Relaxed structures: Fddd TiGe2(111) on Cmcm ZrSi2(021)

5 cells of TiGe2(111) on 4 of ZrSi2(021), with [1-21] along [31-2]; the film is strained by +0.5% and −0.2% in the plane and +0.2% along its normal. The learned potential PET-MAD placed the film on the substrate, for up to three pairs of terminations. DFT then relaxed up to 6 Å on each side of the interface, with the rest of the substrate held and the rest of the film rigid, and the same atoms of each slab alone.

The interface (60 Ge, 64 Si, 30 Ti and 32 Zr atoms), relaxed in r2SCAN+rVV10:
186
Lattice="5.523 8.2624 0 -9.2051 8.2624 0 0 0 38.4" pbc="T T F"
Si -1.838 4.925 7.129
Si 1.844 4.925 7.129
Si -3.679 13.188 7.129
Si 0.003 13.188 7.129
Si -7.361 9.341 7.602
Si -3.679 9.341 7.602
Si 0.003 9.341 7.602
Si 3.685 9.341 7.602
Zr -7.362 6.698 8.204
Zr -3.68 6.698 8.204
Zr 0.002 6.698 8.204
Zr 3.684 6.698 8.204
Zr 0 3.138 8.363
Zr -5.524 11.4 8.363
Zr -1.842 11.4 8.363
Zr 1.84 11.4 8.363
Si 0.003 0.389 9.069
Si -5.52 8.651 9.069
Si -1.838 8.651 9.069
Si 1.844 8.651 9.069
Si -5.522 5.122 9.452
Si -1.84 5.122 9.452
Si 1.842 5.122 9.452
Si -3.681 13.384 9.452
Si -1.842 2.916 10.379
Si 1.84 2.916 10.379
Si -3.683 11.179 10.379
Si -0.001 11.178 10.379
Si -7.364 7.768 10.804
Si -3.682 7.768 10.804
Si 0 7.768 10.804
Si 3.682 7.768 10.804
Zr -3.682 5.053 11.466
Zr 0 5.053 11.466
Zr -5.523 13.316 11.466
Zr -1.841 13.316 11.466
Zr -0.001 1.437 11.731
Zr -5.524 9.699 11.731
Zr -1.842 9.699 11.731
Zr 1.84 9.699 11.731
Si -5.523 6.973 12.402
Si -1.841 6.973 12.402
Si 1.841 6.973 12.402
Si -3.682 15.236 12.402
Si -1.841 3.534 12.744
Si 1.841 3.534 12.744
Si -3.682 11.796 12.744
Si 0 11.796 12.744
Si -7.364 9.602 13.702
Si -3.682 9.602 13.702
Si 0 9.602 13.702
Si 3.682 9.602 13.702
Si -3.682 6.163 14.044
Si 0 6.163 14.044
Si 3.682 6.163 14.044
Si -1.841 14.425 14.044
Zr -3.676 3.423 14.724
Zr -0.006 3.431 14.726
Zr -5.534 11.699 14.732
Zr -1.83 11.698 14.744
Zr -5.531 8.08 15.008
Zr -1.824 8.085 15.014
Zr 1.832 8.084 15.029
Zr -3.683 16.346 15.004
Si -5.517 5.364 15.665
Si -1.824 5.366 15.655
Si 1.833 5.363 15.692
Si -3.693 13.622 15.691
Si -1.84 1.891 16.03
Si 0.037 10.126 16.026
Si -7.391 10.17 16.024
Si -3.693 10.184 16.002
Si -7.388 7.976 17.018
Si -3.683 8.05 17.038
Si 3.708 7.978 17.021
Si -0.018 8.075 17.186
Si -3.661 4.536 17.273
Si -0.038 4.559 17.319
Si -5.509 12.814 17.328
Si -1.834 12.829 17.335
Zr -1.842 10.142 17.927
Zr -0.005 1.793 18.018
Zr -5.54 10.077 17.953
Zr 1.875 10.002 18.084
Zr -1.908 6.441 18.23
Zr -5.498 6.497 18.245
Zr 1.854 6.466 18.279
Zr -3.677 14.643 18.356
Si 0.1 11.94 18.727
Si -1.868 3.719 18.861
Si -3.685 11.933 18.93
Si 1.804 3.818 18.98
Si 3.752 8.306 19.393
Si -7.495 8.402 19.357
Si -3.388 8.532 19.373
Si -0.143 9.405 19.895
Ge -0.067 7.073 20.286
Ge 3.621 5.941 20.439
Ge 0.082 2.993 20.518
Ge -4.809 5.117 20.505
Ge -5.511 8.82 20.507
Ge -1.811 14.31 20.484
Ge -5.631 11.362 20.562
Ge -1.778 5.298 20.879
Ge -1.529 11.097 20.981
Ti 0.197 0.491 21.433
Ge 3.247 9.515 21.382
Ti 1.137 10.907 21.549
Ti -3.608 12.586 21.522
Ti 1.151 5.389 21.574
Ti -3.772 7.233 21.559
Ti -0.796 8.401 22.576
Ge -3.027 9.722 22.573
Ti -1.205 3.361 22.702
Ti -0.554 13.252 22.693
Ti 3.903 6.804 22.818
Ge 1.691 8.058 22.77
Ti -5.566 9.996 22.776
Ge 1.449 3.053 22.867
Ge -3.382 4.794 22.924
Ge -2.679 14.829 22.873
Ge -0.428 5.792 23.743
Ge -5.237 7.42 23.725
Ge -0.12 10.753 23.789
Ge -4.877 12.447 23.797
Ge -0.801 0.881 23.876
Ge -2.591 7.256 24.093
Ge -7.409 8.828 24.14
Ge 2.159 5.538 24.168
Ge 2.506 10.531 24.2
Ge -2.308 12.177 24.18
Ge 0.105 3.249 25.123
Ge 0.436 8.203 25.091
Ge -4.309 9.841 25.105
Ge -4.713 4.919 25.162
Ge -3.976 14.791 25.172
Ti -6.916 6.306 25.447
Ti -1.752 9.587 25.437
Ti -2.104 4.647 25.451
Ti 3 7.927 25.455
Ti -6.514 11.236 25.481
Ti 0.894 5.621 26.44
Ti -3.893 7.274 26.44
Ti -8.68 8.926 26.44
Ti 1.262 10.578 26.44
Ti -3.525 12.231 26.44
Ge -1.644 2.088 26.722
Ge 3.51 5.393 26.722
Ge -1.276 7.046 26.722
Ge -6.063 8.698 26.722
Ge -0.908 12.003 26.722
Ge 1.352 3.054 27.74
Ge -3.435 4.706 27.74
Ge 1.72 8.011 27.74
Ge -3.067 9.663 27.74
Ge -2.698 14.621 27.74
Ge -0.818 4.51 28.08
Ge -5.604 6.162 28.08
Ge 4.337 7.815 28.08
Ge -0.449 9.467 28.08
Ge -5.236 11.12 28.08
Ge 2.154 5.474 28.89
Ge -2.633 7.127 28.89
Ge -7.419 8.779 28.89
Ge 2.522 10.432 28.89
Ge -2.265 12.084 28.89
Ti -0.377 1.943 29.381
Ti -0.009 6.901 29.381
Ti -4.796 8.553 29.381
Ti 0.359 11.858 29.381
Ti -4.427 13.511 29.381
Ti -2.193 4.628 30.271
Ti -6.98 6.281 30.271
Ti 2.961 7.933 30.271
Ti -1.825 9.585 30.271
Ti -6.612 11.238 30.271
Ge 0.321 4.266 30.69
Ge -4.466 5.919 30.69
Ge 0.689 9.224 30.69
Ge -4.098 10.876 30.69
Ge -3.729 15.834 30.69
Ge 2.594 5.526 31.336
Ge -2.192 7.178 31.336
Ge -6.979 8.831 31.336
Ge 2.963 10.483 31.336
Ge -1.824 12.136 31.336

The strained slab of Fddd TiGe2(111) alone (60 Ge and 30 Ti atoms), relaxed in r2SCAN+rVV10:
90
Lattice="5.523 8.2624 0 -9.2051 8.2624 0 0 0 24" pbc="T T F"
Ge 1.091 3.085 6.584
Ge -3.696 4.738 6.584
Ge 1.459 8.043 6.584
Ge -3.328 9.695 6.584
Ge -2.959 14.653 6.584
Ge -1.463 6.004 7.19
Ge -6.25 7.657 7.19
Ge 3.692 9.309 7.189
Ge -1.095 10.962 7.19
Ge -5.881 12.614 7.19
Ti 1.021 5.649 7.671
Ti -3.766 7.302 7.671
Ti -8.552 8.954 7.671
Ti 1.389 10.607 7.671
Ti -3.398 12.259 7.671
Ti -1.198 3.379 8.569
Ti 3.956 6.684 8.569
Ti -0.83 8.337 8.569
Ti -5.617 9.989 8.569
Ti -0.462 13.294 8.569
Ge 1.43 3.145 9.029
Ge -3.357 4.798 9.029
Ge 1.798 8.102 9.029
Ge -2.989 9.755 9.029
Ge -2.62 14.712 9.029
Ge -0.796 0.834 9.833
Ge -0.428 5.792 9.833
Ge -5.214 7.444 9.833
Ge -0.059 10.749 9.833
Ge -4.846 12.402 9.833
Ge 2.205 5.563 10.2
Ge -2.582 7.216 10.2
Ge -7.368 8.868 10.2
Ge 2.573 10.521 10.2
Ge -2.213 12.173 10.2
Ge 0.069 3.25 11.203
Ge -4.718 4.902 11.203
Ge 0.437 8.207 11.203
Ge -4.35 9.86 11.203
Ge -3.982 14.817 11.203
Ti -2.103 4.663 11.501
Ti -6.89 6.315 11.501
Ti 3.051 7.968 11.501
Ti -1.735 9.62 11.501
Ti -6.522 11.273 11.501
Ti 0.917 5.619 12.498
Ti -3.87 7.272 12.498
Ti -8.657 8.924 12.498
Ti 1.285 10.576 12.498
Ti -3.502 12.229 12.498
Ge -1.621 2.087 12.779
Ge 3.533 5.391 12.779
Ge -1.253 7.044 12.779
Ge -6.04 8.696 12.779
Ge -0.885 12.001 12.779
Ge 1.375 3.052 13.798
Ge -3.412 4.704 13.798
Ge 1.743 8.009 13.798
Ge -3.044 9.662 13.798
Ge -2.675 14.619 13.798
Ge -0.794 4.508 14.138
Ge -5.581 6.16 14.138
Ge 4.36 7.813 14.138
Ge -0.426 9.465 14.138
Ge -5.213 11.118 14.138
Ge 2.177 5.473 14.947
Ge -2.61 7.125 14.947
Ge -7.396 8.777 14.947
Ge 2.545 10.43 14.947
Ge -2.242 12.082 14.947
Ti -0.354 1.942 15.439
Ti 0.014 6.899 15.439
Ti -4.773 8.551 15.439
Ti 0.382 11.856 15.439
Ti -4.404 13.509 15.439
Ti -2.17 4.626 16.329
Ti -6.957 6.279 16.329
Ti 2.984 7.931 16.329
Ti -1.802 9.584 16.329
Ti -6.589 11.236 16.329
Ge 0.344 4.264 16.748
Ge -4.443 5.917 16.748
Ge 0.712 9.222 16.748
Ge -4.075 10.874 16.748
Ge -3.706 15.832 16.748
Ge 2.617 5.524 17.394
Ge -2.169 7.176 17.394
Ge -6.956 8.829 17.394
Ge 2.986 10.481 17.394
Ge -1.801 12.134 17.394
